Relaxed crystal structures

U3Si2C2 (I4/mmm), relaxed in r2SCAN:
{"group": "I4/mmm", "cell": {"a": 3.623, "c": 18.023}, "sites": [["U", "2a", 0, 0, 0], ["U", "4e", 0, 0, 0.1795], ["Si", "4e", 0, 0, 0.4096], ["C", "4e", 0, 0, 0.3046]]}

U3B2C3 (Cmmm), relaxed in r2SCAN:
{"group": "Cmmm", "cell": {"a": 3.364, "b": 17.274, "c": 3.624}, "sites": [["U", "2a", 0, 0, 0], ["U", "4j", 0, 0.3462, 0.5], ["B", "4i", 0, 0.2258, 0], ["C", "2c", 0.5, 0, 0.5], ["C", "4i", 0, 0.1347, 0]]}

U4BC4 (I4/mmm), relaxed in r2SCAN:
{"group": "I4/mmm", "cell": {"a": 3.568, "c": 20.222}, "sites": [["U", "4e", 0, 0, 0.1889], ["U", "4e", 0, 0, 0.4368], ["B", "2a", 0, 0, 0], ["C", "4e", 0, 0, 0.0754], ["C", "4e", 0, 0, 0.3184]]}

U3BC3 (P4/nmm), relaxed in r2SCAN:
{"group": "P4/nmm", "origin": 2, "cell": {"a": 3.574, "c": 15.259}, "sites": [["U", "2c", 0.25, 0.25, 0.9168], ["U", "2c", 0.25, 0.25, 0.4197], ["U", "2c", 0.25, 0.25, 0.7452], ["B", "2c", 0.25, 0.25, 0.1681], ["C", "2c", 0.25, 0.25, 0.0677], ["C", "2c", 0.25, 0.25, 0.2687], ["C", "2c", 0.25, 0.25, 0.5828]]}

U2BC (P21/m), relaxed in r2SCAN:
{"group": "P2_1/m", "cell": {"a": 3.707, "b": 3.262, "c": 9.472, "beta": 90.88}, "sites": [["U", "2e", 0.0234, 0.25, 0.1536], ["U", "2e", 0.2578, 0.25, 0.6392], ["B", "2e", 0.5055, 0.25, 0.9573], ["C", "2e", 0.2726, 0.25, 0.3984]]}

U2BC (P21/m), no spin, relaxed in r2SCAN:
{"group": "P2_1/m", "cell": {"a": 3.648, "b": 3.258, "c": 9.39, "beta": 91.49}, "sites": [["U", "2e", 0.0227, 0.25, 0.1582], ["U", "2e", 0.2636, 0.25, 0.6431], ["B", "2e", 0.5017, 0.25, 0.9556], ["C", "2e", 0.2697, 0.25, 0.4007]]}

U3BC3 (P4/nmm), relaxed in PBE:
{"group": "P4/nmm", "origin": 2, "cell": {"a": 3.545, "c": 15.178}, "sites": [["U", "2c", 0.25, 0.25, 0.916], ["U", "2c", 0.25, 0.25, 0.4205], ["U", "2c", 0.25, 0.25, 0.7449], ["B", "2c", 0.25, 0.25, 0.1681], ["C", "2c", 0.25, 0.25, 0.0665], ["C", "2c", 0.25, 0.25, 0.2697], ["C", "2c", 0.25, 0.25, 0.5868]]}
